Relaxed point defects in Ba4PdO6 (R-3c)

Each is one defect in a periodic cell, named by the atoms that it adds and removes. Nearby atoms may have rearranged, and its site needn't be the most stable one. Unless it was free, the lattice is the bulk crystal's, which may come from another functional.

Pd in place of one Ba atom (Ba23O36Pd7, charge +2), loosely relaxed in r2SCAN:
66
Lattice="5.1124 8.855 0 10.2248 0 0 0 0 -12.706" pbc="T T T"
Pd 5.116 8.853 -12.503
O 9.244 4.465 -11.789
O 11.96 5.77 -11.79
O 9.474 7.468 -11.793
Ba 5.115 2.957 -11.655
Ba 11.599 2.982 -11.554
Ba 7.018 6.17 -11.555
Ba 12.064 8.547 -11.559
O 1.466 0.253 -11.083
O 9.276 1.13 -11.076
O 4.607 7.461 -11.079
Pd 10.227 5.903 -10.587
O 6.085 1.575 -9.674
O 3.437 2.801 -9.673
O 5.823 4.479 -9.672
Ba 3.713 0.006 -9.534
Ba 8.374 3.213 -9.533
Ba 13.482 5.644 -9.532
Pd 5.119 8.852 -9.531
O 10.934 4.375 -9.389
O 8.55 6.054 -9.389
O 11.196 7.282 -9.392
Pd 5.115 2.951 -8.476
O 9.719 1.392 -7.986
O 14.387 7.714 -7.985
O 6.578 8.595 -7.985
Ba 6.957 0.303 -7.508
Ba 1.903 2.679 -7.509
Ba 6.484 5.862 -7.507
Ba 10.229 5.908 -7.408
O 4.363 1.383 -7.273
O 6.85 3.081 -7.273
O 4.132 4.384 -7.272
Pd 5.115 8.854 -6.565
O 11.238 4.519 -5.422
O 8.525 5.723 -5.42
O 10.923 7.469 -5.418
O 8.602 0.199 -5.318
O 0.987 1.31 -5.32
Ba 5.119 2.948 -5.308
Ba 8.9 2.97 -5.317
Ba 13.437 6.223 -5.313
O 5.754 7.347 -5.317
Ba 8.342 8.523 -5.315
Pd 10.228 5.902 -4.234
O 4.094 1.547 -3.307
O 6.84 2.767 -3.304
O 4.411 4.536 -3.307
Ba 0.003 0.006 -3.18
Ba 1.899 3.274 -3.179
Ba 7.005 5.577 -3.181
Ba 11.553 8.848 -3.179
O 9.523 4.316 -3.052
O 11.953 6.083 -3.049
O 9.207 7.302 -3.049
Pd 5.114 2.951 -2.123
Ba 3.235 0.33 -1.044
O 10.867 1.508 -1.039
Ba 8.317 2.634 -1.039
Ba 3.79 5.894 -1.038
Ba 10.228 5.897 -1.048
O 6.101 7.546 -1.043
O 13.712 8.656 -1.042
O 5.807 1.385 -0.935
O 3.41 3.132 -0.937
O 6.122 4.338 -0.941

Pd in place of one Ba atom (Ba23O36Pd7, charge +1, atomic moments summing to 0.9 μB), loosely relaxed in r2SCAN:
66
Lattice="5.1124 8.855 0 10.2248 0 0 0 0 -12.706" pbc="T T T"
Pd 0.052 0.021 -12.567
O 9.24 4.481 -11.784
O 11.968 5.744 -11.77
O 9.533 7.435 -11.784
Ba 5.09 2.953 -11.662
Ba 6.994 6.24 -11.567
Ba 12.071 8.562 -11.564
O 1.769 0.19 -11.519
Ba 11.604 2.914 -11.547
O 9.41 1.249 -11.156
O 4.505 7.524 -11.121
Pd 10.237 5.89 -10.582
O 6.087 1.585 -9.685
O 3.432 2.799 -9.661
O 5.812 4.5 -9.694
Ba 3.615 0.006 -9.538
Ba 8.372 3.228 -9.54
Ba 3.254 5.627 -9.515
Pd 14.784 8.849 -9.531
O 10.922 4.352 -9.368
O 8.549 6.055 -9.403
O 11.197 7.271 -9.386
Pd 5.123 2.962 -8.483
O 9.621 1.323 -7.943
O 14.523 7.597 -7.905
Ba 6.966 0.291 -7.5
Ba 1.872 2.615 -7.5
Ba 6.49 5.927 -7.52
O 6.883 8.66 -7.546
Ba 10.21 5.908 -7.403
O 4.416 1.414 -7.29
O 6.856 3.105 -7.293
O 4.128 4.366 -7.275
Pd 5.169 8.831 -6.496
O 11.227 4.514 -5.431
O 8.528 5.71 -5.401
O 10.919 7.451 -5.414
O 8.546 0.16 -5.33
Ba 5.145 2.969 -5.317
Ba 8.883 2.957 -5.315
Ba 13.438 6.214 -5.333
Ba 8.345 8.558 -5.297
O 0.943 1.348 -5.228
O 5.776 7.33 -5.215
Pd 10.232 5.889 -4.229
O 4.123 1.577 -3.328
O 6.851 2.773 -3.301
O 4.42 4.544 -3.315
Ba 10.134 0.007 -3.179
Ba 1.894 3.245 -3.187
Ba 6.999 5.605 -3.17
Ba 11.543 8.852 -3.181
O 11.964 6.081 -3.054
O 9.533 4.305 -3.048
O 9.234 7.271 -3.023
Pd 5.12 2.966 -2.127
Ba 3.238 0.303 -1.057
O 10.886 1.524 -1.136
O 6.057 7.511 -1.133
Ba 8.318 2.644 -1.023
O 3.415 3.149 -0.958
Ba 3.775 5.911 -1.041
Ba 10.256 5.864 -1.043
O 13.653 8.695 -1.029
O 5.806 1.406 -0.938
O 6.114 4.348 -0.927
